Relaxed surfaces of La2SbI2 (R-3m)

Miller indices refer to the conventional cell with roughly a = 4.5 Å, c = 34.1 Å. A slab's termination, or an adsorbate's site, needn't be the most stable one. Unless it was free, the lattice is the bulk crystal's, which may come from another functional.

A (0001) slab (2 I, 2 La and 1 Sb atoms), relaxed in r2SCAN+rVV10:
5
Lattice="4.5448 0 0 -2.2724 3.9359 0 0 0 23.2694" pbc="T T F"
I 0 0 7.81
La 2.272 1.312 9.833
Sb 0 2.624 11.635
La 0 0 13.436
I 2.272 1.312 15.459
